Relaxed structures: Fm-3m CaO(100) on F-43m AgI(100)

4 cells of CaO(100) on 2 of AgI(100), with [01-1] along [001]; the film is strained by −3.9% and −3.9% in the plane and +2.2% along its normal. The learned potential PET-MAD placed the film on the substrate, for up to three pairs of terminations. DFT then relaxed up to 6 Å on each side of the interface, with the rest of the substrate held and the rest of the film rigid, and the same atoms of each slab alone.

The interface (12 Ag, 32 Ca, 12 I and 32 O atoms), relaxed in r2SCAN+rVV10:
88
Lattice="4.6049 4.6049 0 -4.6049 4.6049 0 0 0 50.4" pbc="T T F"
I -0.005 2.928 6.765
I -0.011 6.915 6.934
Ag -0.034 0.338 7.438
Ag 2.155 2.163 8.42
Ag 2.426 6.778 8.416
I -2.315 4.547 10.143
I 2.312 4.552 10.141
Ag 0 0 11.789
Ag 0 4.605 11.789
I 0 2.302 13.417
I 0 6.907 13.417
Ag -2.302 2.302 15.045
Ag 2.302 2.302 15.045
I -2.302 4.605 16.673
I 2.302 4.605 16.673
Ag 0 0 18.301
Ag 0 4.605 18.301
I 0.013 2.309 19.936
I 0.016 6.895 19.934
Ag -2.283 6.86 21.566
Ag 2.32 6.868 21.571
I -2.544 4.569 23.196
I 2.535 4.566 23.194
Ag -0.004 4.537 24.208
Ca -2.334 4.525 26.541
O 0 4.524 26.476
Ca 2.334 4.525 26.538
Ca 0 2.183 26.555
O -2.303 6.828 26.643
O 2.302 6.828 26.642
Ca 0 6.867 26.557
O 0 9.13 26.674
O 0 2.232 28.972
O -2.292 4.525 28.986
Ca 0 4.524 28.99
O 2.292 4.525 28.986
Ca -2.303 6.827 28.983
O 0 6.817 28.972
Ca 2.302 6.827 28.983
Ca 0 9.13 29.002
Ca 0 2.222 31.424
Ca -2.303 4.524 31.424
O 0 4.524 31.424
Ca 2.302 4.524 31.424
O -2.303 6.827 31.424
Ca 0 6.827 31.424
O 2.302 6.827 31.424
O 0 9.129 31.424
O 0 2.222 33.873
O -2.303 4.524 33.873
Ca 0 4.524 33.873
O 2.302 4.524 33.873
Ca -2.303 6.827 33.873
O 0 6.827 33.873
Ca 2.302 6.827 33.873
Ca 0 9.129 33.873
Ca 0 2.222 36.322
Ca -2.303 4.524 36.322
O 0 4.524 36.322
Ca 2.302 4.524 36.322
O -2.303 6.827 36.322
Ca 0 6.827 36.322
O 2.302 6.827 36.322
O 0 9.129 36.322
O 0 2.222 38.772
O -2.303 4.524 38.772
Ca 0 4.524 38.772
O 2.302 4.524 38.772
Ca -2.303 6.827 38.772
O 0 6.827 38.772
Ca 2.302 6.827 38.772
Ca 0 9.129 38.772
Ca 0.003 2.223 41.211
Ca -2.299 4.525 41.211
O 0 4.524 41.194
Ca 2.306 4.525 41.211
O -2.302 6.827 41.194
Ca 0.003 6.828 41.211
O 2.303 6.827 41.194
O 0 9.129 41.194
O 0 2.219 43.594
O -2.302 4.522 43.594
Ca 0.001 4.522 43.642
O 2.303 4.522 43.594
Ca -2.301 6.824 43.642
O 0 6.824 43.594
Ca 2.304 6.824 43.642
Ca 0.001 9.127 43.642

The strained slab of Fm-3m CaO(100) alone (32 Ca and 32 O atoms), relaxed in r2SCAN+rVV10:
64
Lattice="4.6049 4.6049 0 -4.6049 4.6049 0 0 0 30.24" pbc="T T F"
Ca 0.001 2.221 6.59
Ca -2.301 4.523 6.59
O 0.001 4.523 6.619
Ca 2.304 4.523 6.59
O -2.301 6.826 6.619
Ca 0.001 6.826 6.59
O 2.304 6.826 6.619
O 0.001 9.128 6.619
O 0.001 2.221 8.998
O -2.302 4.524 8.997
Ca 0.001 4.524 9.009
O 2.303 4.524 8.997
Ca -2.302 6.826 9.01
O 0.001 6.826 8.997
Ca 2.303 6.826 9.01
Ca 0.001 9.129 9.009
Ca 0.001 2.222 11.443
Ca -2.302 4.525 11.443
O 0.001 4.525 11.443
Ca 2.303 4.525 11.443
O -2.302 6.827 11.443
Ca 0.001 6.827 11.443
O 2.303 6.827 11.443
O 0.001 9.13 11.443
O 0.001 2.222 13.892
O -2.302 4.525 13.892
Ca 0.001 4.525 13.892
O 2.303 4.525 13.892
Ca -2.302 6.827 13.892
O 0.001 6.827 13.892
Ca 2.303 6.827 13.892
Ca 0.001 9.13 13.892
Ca 0.001 2.222 16.341
Ca -2.302 4.525 16.341
O 0.001 4.525 16.341
Ca 2.303 4.525 16.341
O -2.302 6.827 16.341
Ca 0.001 6.827 16.341
O 2.303 6.827 16.341
O 0.001 9.13 16.341
O 0.001 2.222 18.79
O -2.302 4.525 18.79
Ca 0.001 4.525 18.79
O 2.303 4.525 18.79
Ca -2.302 6.827 18.79
O 0.001 6.827 18.79
Ca 2.303 6.827 18.79
Ca 0.001 9.13 18.79
Ca 0.004 2.223 21.23
Ca -2.298 4.526 21.23
O 0.001 4.525 21.213
Ca 2.307 4.526 21.23
O -2.301 6.827 21.213
Ca 0.004 6.828 21.23
O 2.304 6.827 21.213
O 0.001 9.13 21.213
O 0.001 2.219 23.613
O -2.301 4.522 23.613
O 2.303 4.522 23.613
O 0.001 6.824 23.613
Ca 0.002 4.522 23.661
Ca -2.301 6.825 23.661
Ca 2.304 6.825 23.661
Ca 0.002 9.127 23.661

The interface (12 Ag, 32 Ca, 12 I and 32 O atoms), relaxed in r2SCAN+rVV10:
88
Lattice="4.6049 4.6049 0 -4.6049 4.6049 0 0 0 53.76" pbc="T T F"
I -0.002 6.922 6.64
Ag -1.488 6.909 8.889
Ag 1.487 6.923 8.89
I -2.303 4.618 10.306
I 2.299 4.615 10.29
Ag -0.009 0.016 11.972
Ag 0.007 4.588 11.974
I 0 2.302 13.597
I 0 6.907 13.597
Ag -2.302 2.302 15.225
Ag 2.302 2.302 15.225
I -2.302 4.605 16.853
I 2.302 4.605 16.853
Ag 0 0 18.481
Ag 0 4.605 18.481
I 0 2.302 20.109
I 0 6.907 20.109
Ag 2.305 6.816 21.745
Ag -2.293 6.884 21.746
I -2.338 4.556 23.351
I 2.254 4.556 23.419
Ag -0.038 0.831 24.725
Ag -0.103 3.673 24.756
I 0.142 2.235 27.046
Ca -2.028 2.185 30.026
Ca -4.325 4.48 30.044
Ca 0.28 4.495 30.042
Ca -2.017 6.79 30.032
O 0.282 2.184 30.106
O -2.023 4.488 30.077
O 2.582 4.487 30.077
O 0.28 6.79 30.075
O -2.023 2.185 32.451
Ca 0.28 2.185 32.471
O -4.325 4.486 32.451
Ca -2.022 4.487 32.461
O 0.28 4.488 32.452
Ca 2.582 4.488 32.461
O -2.022 6.79 32.451
Ca 0.28 6.79 32.465
Ca -2.023 2.185 34.901
O 0.28 2.185 34.901
Ca -4.325 4.487 34.901
O -2.023 4.487 34.901
Ca 0.28 4.487 34.901
O 2.582 4.487 34.901
Ca -2.023 6.79 34.901
O 0.28 6.79 34.901
O -2.023 2.185 37.35
Ca 0.28 2.185 37.35
O -4.325 4.487 37.35
Ca -2.023 4.487 37.35
O 0.28 4.487 37.35
Ca 2.582 4.487 37.35
O -2.023 6.79 37.35
Ca 0.28 6.79 37.35
Ca -2.023 2.185 39.799
O 0.28 2.185 39.799
Ca -4.325 4.487 39.799
O -2.023 4.487 39.799
Ca 0.28 4.487 39.799
O 2.582 4.487 39.799
Ca -2.023 6.79 39.799
O 0.28 6.79 39.799
O -2.023 2.185 42.248
Ca 0.28 2.185 42.248
O -4.325 4.487 42.248
Ca -2.023 4.487 42.248
O 0.28 4.487 42.248
Ca 2.582 4.487 42.248
O -2.023 6.79 42.248
Ca 0.28 6.79 42.248
Ca -2.019 2.186 44.688
O 0.28 2.185 44.67
Ca -4.322 4.489 44.688
O -2.022 4.487 44.67
Ca 0.283 4.489 44.688
O 2.583 4.487 44.67
Ca -2.019 6.791 44.688
O 0.28 6.79 44.67
O -2.022 2.182 47.071
Ca 0.281 2.183 47.119
O -4.325 4.485 47.071
Ca -2.022 4.485 47.119
O 0.28 4.485 47.071
Ca 2.583 4.485 47.119
O -2.022 6.787 47.071
Ca 0.281 6.788 47.119
